Relaxed structures from a DFT study of MoO2(acac) adsorbed on Mo(321)

They can include metastable forms and reference structures, such as a clean host or a free molecule. Learned potentials proposed many of the starting structures, and made any amorphous part.

A slab (C5H7Mo100O4), relaxed in rev-vdW-DF2 with the first 45 atoms held:
116
Lattice="13.6343 0 0 -5.9991 12.2436 0 0 0 25" pbc="T T F"
Mo 0 0 6
Mo 2.363 1.36 6
Mo 4.727 2.721 6
Mo 7.09 4.081 6
Mo 9.453 5.442 6
Mo -1.818 6.802 6
Mo 0.545 8.162 6
Mo 2.909 9.523 6
Mo 5.272 10.883 6
Mo 9.271 0.291 6.841
Mo 11.635 1.652 6.841
Mo 0.364 3.012 6.841
Mo 2.727 4.373 6.841
Mo 5.09 5.733 6.841
Mo 7.453 7.093 6.841
Mo -3.818 8.454 6.841
Mo -1.454 9.814 6.841
Mo 0.909 11.175 6.841
Mo 4.908 0.583 7.683
Mo 7.272 1.943 7.683
Mo 9.635 3.304 7.683
Mo -1.636 4.664 7.683
Mo 0.727 6.025 7.683
Mo 3.09 7.385 7.683
Mo 5.454 8.745 7.683
Mo 7.817 10.106 7.683
Mo -3.454 11.466 7.683
Mo 0.545 0.875 8.525
Mo 2.909 2.235 8.525
Mo 5.272 3.595 8.525
Mo 7.635 4.956 8.525
Mo 9.998 6.316 8.525
Mo -1.272 7.677 8.525
Mo 1.091 9.037 8.525
Mo 3.454 10.397 8.525
Mo 5.817 11.758 8.525
Mo 9.817 1.166 9.366
Mo 12.18 2.526 9.366
Mo 0.909 3.887 9.366
Mo 3.272 5.247 9.366
Mo 5.636 6.608 9.366
Mo 7.999 7.968 9.366
Mo -3.272 9.328 9.366
Mo -0.909 10.689 9.366
Mo 1.454 12.049 9.366
Mo 3.095 0.098 10.183
Mo 5.46 1.481 10.217
Mo 7.818 2.832 10.209
Mo 10.194 4.188 10.215
Mo -1.077 5.55 10.22
Mo 1.275 6.918 10.221
Mo 3.636 8.281 10.219
Mo 6 9.646 10.22
Mo -5.274 11.001 10.214
Mo 3.482 3.148 11.038
Mo 12.393 0.422 11.081
Mo 1.136 1.772 11.064
Mo 5.849 4.516 11.068
Mo 8.225 5.87 11.054
Mo -3.048 7.205 11.065
Mo -0.7 8.572 11.075
Mo 1.66 9.943 11.087
Mo 4.024 11.313 11.077
Mo 7.991 0.704 11.94
Mo 10.369 2.058 11.914
Mo -0.868 3.4 11.919
Mo 1.473 4.77 11.898
Mo 3.815 6.195 11.896
Mo 6.204 7.526 11.914
Mo 8.57 8.866 11.898
Mo -2.734 10.211 11.856
Mo -0.381 11.573 11.901
Mo 3.65 0.986 12.724
Mo 8.413 3.738 12.749
Mo -4.7 11.85 12.747
Mo 6.034 2.399 12.802
Mo 10.787 5.059 12.778
Mo -0.488 6.388 12.797
Mo 1.837 7.775 12.801
Mo 4.176 9.159 12.791
Mo 6.539 10.499 12.776
Mo 12.878 1.225 13.455
Mo 4.033 4.084 13.481
Mo 6.427 5.391 13.452
Mo 8.737 6.686 13.475
Mo -2.571 8.053 13.495
Mo -0.252 9.389 13.487
Mo 2.146 10.78 13.501
Mo 4.485 12.146 13.498
Mo 1.682 2.589 13.589
Mo 10.858 2.85 14.226
Mo 4.394 7.012 14.25
Mo 6.742 8.381 14.222
Mo -4.504 9.694 14.238
Mo 6.057 0.04 14.285
Mo 8.456 1.611 14.258
Mo -0.319 4.162 14.298
Mo 2.035 5.579 14.325
Mo -2.285 11.011 14.368
O 6.367 1.961 14.935
Mo 4.253 1.904 15.117
O 4.535 3.913 15.535
O 2.209 2.277 15.678
O -1.543 12.232 15.748
C 1.578 3.493 15.982
C 3.689 4.943 15.992
H -0.667 3.097 16.05
H 5.258 6.504 16.197
C 2.341 4.658 16.378
C 0.263 3.296 16.701
C 4.46 5.961 16.789
H 1.899 5.303 17.144
H 0.296 2.358 17.279
H 3.796 6.7 17.256
H 0.03 4.139 17.365
H 5.059 5.458 17.57

A slab (C5H7Mo100O4), relaxed in rev-vdW-DF2 with the first 45 atoms held:
116
Lattice="13.6343 0 0 -5.9991 12.2436 0 0 0 25" pbc="T T F"
Mo 0 0 6
Mo 2.363 1.36 6
Mo 4.727 2.721 6
Mo 7.09 4.081 6
Mo 9.453 5.442 6
Mo -1.818 6.802 6
Mo 0.545 8.162 6
Mo 2.909 9.523 6
Mo 5.272 10.883 6
Mo 9.271 0.291 6.841
Mo 11.635 1.652 6.841
Mo 0.364 3.012 6.841
Mo 2.727 4.373 6.841
Mo 5.09 5.733 6.841
Mo 7.453 7.093 6.841
Mo -3.818 8.454 6.841
Mo -1.454 9.814 6.841
Mo 0.909 11.175 6.841
Mo 4.908 0.583 7.683
Mo 7.272 1.943 7.683
Mo 9.635 3.304 7.683
Mo -1.636 4.664 7.683
Mo 0.727 6.025 7.683
Mo 3.09 7.385 7.683
Mo 5.454 8.745 7.683
Mo 7.817 10.106 7.683
Mo -3.454 11.466 7.683
Mo 0.545 0.875 8.525
Mo 2.909 2.235 8.525
Mo 5.272 3.595 8.525
Mo 7.635 4.956 8.525
Mo 9.998 6.316 8.525
Mo -1.272 7.677 8.525
Mo 1.091 9.037 8.525
Mo 3.454 10.397 8.525
Mo 5.817 11.758 8.525
Mo 9.817 1.166 9.366
Mo 12.18 2.526 9.366
Mo 0.909 3.887 9.366
Mo 3.272 5.247 9.366
Mo 5.636 6.608 9.366
Mo 7.999 7.968 9.366
Mo -3.272 9.328 9.366
Mo -0.909 10.689 9.366
Mo 1.454 12.049 9.366
Mo 3.102 0.118 10.209
Mo 5.461 1.472 10.213
Mo 7.822 2.837 10.218
Mo 10.191 4.197 10.219
Mo -1.087 5.556 10.227
Mo 1.266 6.918 10.223
Mo 3.633 8.265 10.202
Mo 6.005 9.627 10.194
Mo -5.253 10.998 10.188
Mo 4.021 11.287 11.04
Mo 12.374 0.435 11.081
Mo 1.111 1.79 11.066
Mo 3.479 3.137 11.071
Mo 5.836 4.496 11.065
Mo 8.216 5.855 11.079
Mo -3.05 7.225 11.077
Mo -0.692 8.581 11.077
Mo 1.668 9.931 11.079
Mo 8.015 0.683 11.898
Mo 10.357 2.079 11.916
Mo -0.912 3.436 11.939
Mo 1.47 4.785 11.909
Mo 3.805 6.133 11.864
Mo 6.173 7.477 11.88
Mo 8.567 8.846 11.921
Mo -2.711 10.231 11.915
Mo -0.344 11.591 11.906
Mo 4.208 9.11 12.74
Mo 6.579 10.468 12.654
Mo 3.649 0.995 12.767
Mo 6.035 2.35 12.763
Mo 8.369 3.755 12.766
Mo 10.712 5.089 12.788
Mo -0.547 6.419 12.79
Mo 1.846 7.773 12.788
Mo -4.718 11.864 12.755
Mo 12.935 1.181 13.526
Mo 1.587 2.603 13.481
Mo 3.975 4.017 13.494
Mo 6.282 5.373 13.479
Mo 8.754 6.715 13.497
Mo -2.566 8.078 13.505
Mo -0.199 9.42 13.482
Mo 2.109 10.796 13.55
Mo 4.526 12.053 13.498
Mo -0.372 4.244 14.227
Mo 2.047 5.626 14.228
Mo -2.179 11.062 14.227
Mo 6.145 0.196 14.255
Mo 8.481 1.568 14.281
Mo 10.877 2.777 14.293
Mo 6.744 8.212 14.322
Mo -4.636 9.788 14.304
Mo 4.32 7.065 14.403
O 11.928 0.149 15.177
Mo 5.467 10.26 15.172
O 3.51 11.294 15.272
O 7.401 9.784 15.544
O 5.116 8.287 15.725
C 11.442 1.301 15.908
C 9.024 0.218 15.971
C 9.985 1.334 16.132
H -0.243 1.711 16.738
H 1.38 11.375 16.856
H 9.699 1.998 16.959
C 12.348 1.613 17.075
C 2.175 12.077 17.159
H 7.702 0.72 17.606
H 12.048 2.558 17.551
H 12.3 0.813 17.838
H 2.787 11.583 17.937

A slab (C5H7Mo100O4), relaxed in rev-vdW-DF2 with the first 45 atoms held:
116
Lattice="13.6343 0 0 -5.9991 12.2436 0 0 0 25" pbc="T T F"
Mo 0 0 6
Mo 2.363 1.36 6
Mo 4.727 2.721 6
Mo 7.09 4.081 6
Mo 9.453 5.442 6
Mo -1.818 6.802 6
Mo 0.545 8.162 6
Mo 2.909 9.523 6
Mo 5.272 10.883 6
Mo 9.271 0.291 6.841
Mo 11.635 1.652 6.841
Mo 0.364 3.012 6.841
Mo 2.727 4.373 6.841
Mo 5.09 5.733 6.841
Mo 7.453 7.093 6.841
Mo -3.818 8.454 6.841
Mo -1.454 9.814 6.841
Mo 0.909 11.175 6.841
Mo 4.908 0.583 7.683
Mo 7.272 1.943 7.683
Mo 9.635 3.304 7.683
Mo -1.636 4.664 7.683
Mo 0.727 6.025 7.683
Mo 3.09 7.385 7.683
Mo 5.454 8.745 7.683
Mo 7.817 10.106 7.683
Mo -3.454 11.466 7.683
Mo 0.545 0.875 8.525
Mo 2.909 2.235 8.525
Mo 5.272 3.595 8.525
Mo 7.635 4.956 8.525
Mo 9.998 6.316 8.525
Mo -1.272 7.677 8.525
Mo 1.091 9.037 8.525
Mo 3.454 10.397 8.525
Mo 5.817 11.758 8.525
Mo 9.817 1.166 9.366
Mo 12.18 2.526 9.366
Mo 0.909 3.887 9.366
Mo 3.272 5.247 9.366
Mo 5.636 6.608 9.366
Mo 7.999 7.968 9.366
Mo -3.272 9.328 9.366
Mo -0.909 10.689 9.366
Mo 1.454 12.049 9.366
Mo 3.103 0.107 10.195
Mo 5.458 1.482 10.203
Mo 7.815 2.841 10.202
Mo 10.192 4.205 10.213
Mo -1.081 5.552 10.227
Mo 1.282 6.904 10.229
Mo 3.648 8.279 10.228
Mo 6.006 9.645 10.22
Mo -5.273 10.993 10.198
Mo 12.393 0.407 11.041
Mo 1.111 1.799 11.075
Mo 3.464 3.145 11.084
Mo 5.843 4.512 11.065
Mo 8.216 5.864 11.077
Mo -3.043 7.221 11.083
Mo -0.681 8.57 11.074
Mo 1.669 9.931 11.07
Mo 4.041 11.297 11.082
Mo 7.995 0.713 11.882
Mo 10.35 2.07 11.868
Mo -0.893 3.433 11.905
Mo 1.465 4.793 11.935
Mo 3.851 6.153 11.915
Mo 6.196 7.527 11.916
Mo 8.549 8.857 11.882
Mo -2.686 10.198 11.907
Mo -0.332 11.579 11.891
Mo 3.706 0.966 12.721
Mo 8.37 3.736 12.741
Mo -4.673 11.892 12.666
Mo 6.014 2.35 12.767
Mo 10.769 5.044 12.802
Mo -0.531 6.407 12.82
Mo 1.833 7.762 12.792
Mo 4.209 9.146 12.785
Mo 6.605 10.532 12.863
Mo 12.806 1.278 13.447
Mo 4.446 12.154 13.44
Mo 3.985 3.962 13.473
Mo 6.36 5.345 13.493
Mo 8.696 6.757 13.489
Mo -2.497 8.047 13.494
Mo -0.187 9.406 13.507
Mo 2.127 10.747 13.479
Mo 1.671 2.504 13.675
Mo 6.191 0.14 14.24
Mo 8.482 1.53 14.198
Mo 2.032 5.594 14.234
Mo 4.416 6.982 14.245
Mo 10.828 2.924 14.259
Mo 6.677 8.324 14.314
Mo -4.512 9.681 14.284
Mo -2.168 11.107 14.286
Mo -0.271 4.119 14.352
O 7.268 10.273 15.056
Mo -5.283 12.112 15.132
O 12.593 0.892 15.586
O -3.631 11.068 15.647
O 1.676 1.683 15.663
C 12.344 2.218 15.984
H 10.074 2.378 16.069
C 1.175 2.879 16.139
C -0.208 3.079 16.41
H 3.164 3.671 16.462
C 11.043 2.359 16.722
C 2.19 3.623 16.971
H -0.443 3.837 17.164
H 1.852 4.646 17.198
H 10.841 1.468 17.337
H 11.015 3.27 17.332
H 2.336 3.09 17.928

A slab (C5H7Mo100O4), relaxed in rev-vdW-DF2 with the first 45 atoms held:
116
Lattice="13.6343 0 0 -5.9991 12.2436 0 0 0 25" pbc="T T F"
Mo 0 0 6
Mo 2.363 1.36 6
Mo 4.727 2.721 6
Mo 7.09 4.081 6
Mo 9.453 5.442 6
Mo -1.818 6.802 6
Mo 0.545 8.162 6
Mo 2.909 9.523 6
Mo 5.272 10.883 6
Mo 9.271 0.291 6.841
Mo 11.635 1.652 6.841
Mo 0.364 3.012 6.841
Mo 2.727 4.373 6.841
Mo 5.09 5.733 6.841
Mo 7.453 7.093 6.841
Mo -3.818 8.454 6.841
Mo -1.454 9.814 6.841
Mo 0.909 11.175 6.841
Mo 4.908 0.583 7.683
Mo 7.272 1.943 7.683
Mo 9.635 3.304 7.683
Mo -1.636 4.664 7.683
Mo 0.727 6.025 7.683
Mo 3.09 7.385 7.683
Mo 5.454 8.745 7.683
Mo 7.817 10.106 7.683
Mo -3.454 11.466 7.683
Mo 0.545 0.875 8.525
Mo 2.909 2.235 8.525
Mo 5.272 3.595 8.525
Mo 7.635 4.956 8.525
Mo 9.998 6.316 8.525
Mo -1.272 7.677 8.525
Mo 1.091 9.037 8.525
Mo 3.454 10.397 8.525
Mo 5.817 11.758 8.525
Mo 9.817 1.166 9.366
Mo 12.18 2.526 9.366
Mo 0.909 3.887 9.366
Mo 3.272 5.247 9.366
Mo 5.636 6.608 9.366
Mo 7.999 7.968 9.366
Mo -3.272 9.328 9.366
Mo -0.909 10.689 9.366
Mo 1.454 12.049 9.366
Mo 3.099 0.12 10.21
Mo 5.459 1.475 10.207
Mo 7.826 2.84 10.217
Mo 10.191 4.205 10.212
Mo -1.079 5.553 10.223
Mo 1.282 6.919 10.231
Mo 3.636 8.278 10.216
Mo 5.999 9.627 10.192
Mo -5.252 10.996 10.191
Mo 4.02 11.28 11.025
Mo 12.386 0.443 11.083
Mo 1.093 1.782 11.095
Mo 3.482 3.14 11.073
Mo 5.84 4.495 11.071
Mo 8.224 5.859 11.079
Mo -3.045 7.225 11.076
Mo -0.687 8.579 11.076
Mo 1.678 9.931 11.097
Mo 7.991 0.702 11.882
Mo 10.379 2.095 11.891
Mo -0.9 3.447 11.915
Mo 1.48 4.782 11.914
Mo 3.826 6.147 11.907
Mo 6.186 7.485 11.876
Mo 8.584 8.847 11.906
Mo -2.696 10.228 11.908
Mo -0.342 11.598 11.904
Mo 6.606 10.511 12.648
Mo -4.687 11.863 12.747
Mo 3.647 0.99 12.767
Mo 6.042 2.357 12.773
Mo 8.389 3.752 12.769
Mo 10.728 5.101 12.778
Mo -0.539 6.426 12.792
Mo 1.833 7.78 12.791
Mo 4.242 9.133 12.817
Mo 4.464 12.125 13.356
Mo 1.559 2.577 13.496
Mo 3.986 3.955 13.488
Mo 6.327 5.383 13.486
Mo 8.771 6.722 13.503
Mo -2.558 8.082 13.506
Mo -0.196 9.417 13.489
Mo 2.103 10.819 13.54
Mo 12.877 1.129 13.769
Mo 6.155 0.203 14.248
Mo -0.344 4.242 14.217
Mo 2.032 5.587 14.243
Mo -2.165 11.055 14.229
Mo 8.526 1.549 14.302
Mo 10.929 2.765 14.252
Mo 4.289 6.898 14.295
Mo 6.765 8.299 14.28
Mo -4.59 9.779 14.305
O 4.834 8.796 15.025
Mo 5.734 10.643 15.082
O 3.738 11.39 15.256
O 7.513 9.766 15.601
O 12.432 0.269 15.712
C 9.268 0.288 15.984
C 11.7 1.444 15.999
C 10.208 1.427 16.101
H -0.172 2.379 16.831
H 9.874 2.113 16.892
H 1.698 11.397 16.929
C 12.407 2.216 17.099
C 2.477 12.126 17.203
H 11.93 3.193 17.271
H 7.988 0.755 17.66
H 12.377 1.645 18.045
H 3.132 11.662 17.965
